Relaxed structures from a DFT study of HexSH adsorbed on bare Co(0001)

They can include metastable forms and reference structures, such as a clean host or a free molecule. Learned potentials proposed many of the starting structures, and made any amorphous part.

A slab (C6Co112H14S, net moment 188.1 μB), relaxed in vdW-DF2 with the first 56 atoms held:
133
Lattice="13.4975 0 0 -6.7487 11.6892 0 0 0 31.065" pbc="T T F"
Co 3.856 0.556 5.177
Co 10.606 0.556 5.177
Co -0.483 1.392 5.177
Co 6.267 1.392 5.177
Co 1.928 2.226 5.177
Co 8.678 2.226 5.177
Co 4.339 3.062 5.177
Co 11.087 3.062 5.177
Co 0 3.897 5.177
Co 6.748 3.897 5.177
Co 2.411 4.731 5.177
Co 9.159 4.731 5.177
Co -1.928 5.566 5.177
Co 4.82 5.566 5.177
Co 0.482 6.402 5.177
Co 7.231 6.402 5.177
Co -3.856 7.236 5.177
Co 2.892 7.236 5.177
Co -1.447 8.071 5.177
Co 5.303 8.071 5.177
Co 0.964 8.906 5.177
Co 7.712 8.906 5.177
Co -3.375 9.741 5.177
Co 3.375 9.741 5.177
Co -0.964 10.576 5.177
Co 5.784 10.576 5.177
Co -5.303 11.411 5.177
Co 1.447 11.411 5.177
Co 5.303 0.279 7.249
Co 12.051 0.279 7.249
Co 0.964 1.113 7.249
Co 7.712 1.113 7.249
Co 3.375 1.948 7.249
Co 10.123 1.948 7.249
Co -0.964 2.783 7.249
Co 5.784 2.783 7.249
Co 1.447 3.618 7.249
Co 8.195 3.618 7.249
Co 3.856 4.453 7.249
Co 10.606 4.453 7.249
Co -0.483 5.288 7.249
Co 6.267 5.288 7.249
Co 1.928 6.123 7.249
Co 8.677 6.123 7.249
Co -2.411 6.957 7.249
Co 4.339 6.957 7.249
Co 0 7.793 7.249
Co 6.748 7.793 7.249
Co -4.339 8.628 7.249
Co 2.411 8.628 7.249
Co -1.928 9.462 7.249
Co 4.82 9.462 7.249
Co 0.483 10.298 7.249
Co 7.231 10.298 7.249
Co -3.856 11.133 7.249
Co 2.892 11.133 7.249
Co 9.167 4.732 9.349
Co -1.921 5.573 9.347
Co 3.865 0.558 9.354
Co 10.613 0.555 9.361
Co -0.476 1.391 9.359
Co 6.278 1.395 9.357
Co 1.936 2.226 9.361
Co 8.687 2.227 9.362
Co 4.348 3.062 9.361
Co 11.097 3.058 9.352
Co 0.008 3.893 9.358
Co 6.757 3.898 9.36
Co 2.417 4.729 9.361
Co 4.825 5.567 9.358
Co 0.49 6.399 9.355
Co 7.232 6.407 9.354
Co 2.9 7.237 9.361
Co -3.844 7.25 9.405
Co -1.446 8.074 9.4
Co 5.309 8.073 9.358
Co 0.972 8.91 9.356
Co 7.735 8.906 9.366
Co -3.365 9.729 9.408
Co 3.383 9.743 9.361
Co -0.963 10.572 9.356
Co 5.793 10.576 9.359
Co -5.301 11.41 9.358
Co 1.454 11.414 9.357
Co 10.615 4.426 11.337
Co -0.46 5.271 11.35
Co 6.261 5.29 11.349
Co 8.657 6.079 11.339
Co -3.856 11.187 11.345
Co 5.317 0.307 11.351
Co 12.057 0.282 11.356
Co 0.963 1.119 11.352
Co 7.72 1.113 11.361
Co 10.129 1.94 11.358
Co 3.382 1.964 11.359
Co -0.957 2.781 11.359
Co 5.793 2.793 11.364
Co 1.46 3.616 11.364
Co 8.199 3.607 11.358
Co 3.863 4.457 11.363
Co 1.94 6.117 11.359
Co -2.385 6.866 11.426
Co 4.341 6.957 11.356
Co 0.05 7.785 11.351
Co 6.726 7.783 11.376
Co 2.421 8.629 11.358
Co -1.874 9.538 11.438
Co 4.808 9.469 11.356
Co 0.509 10.309 11.35
Co 7.217 10.321 11.383
Co 2.901 11.138 11.363
Co -4.379 8.645 11.528
H 7.625 8.922 12.395
S -2.78 8.299 13.114
H 8.552 6.262 14.01
H 8.853 3.723 14.159
H 11.135 2.815 14.724
H -2.807 5.338 14.84
C -2.963 8.224 15.009
C 8.756 6.3 15.087
H 8.392 8.438 15.134
H 9.866 1.688 15.207
C 9.233 3.781 15.188
H -2.148 7.577 15.332
H -2.765 9.245 15.334
C 10.285 2.678 15.4
C 9.78 5.202 15.439
C -4.339 7.739 15.484
H 7.801 6.075 15.575
H 8.37 3.605 15.841
H 10.668 2.689 16.425
H 10.081 5.295 16.491
H -4.323 7.816 16.58
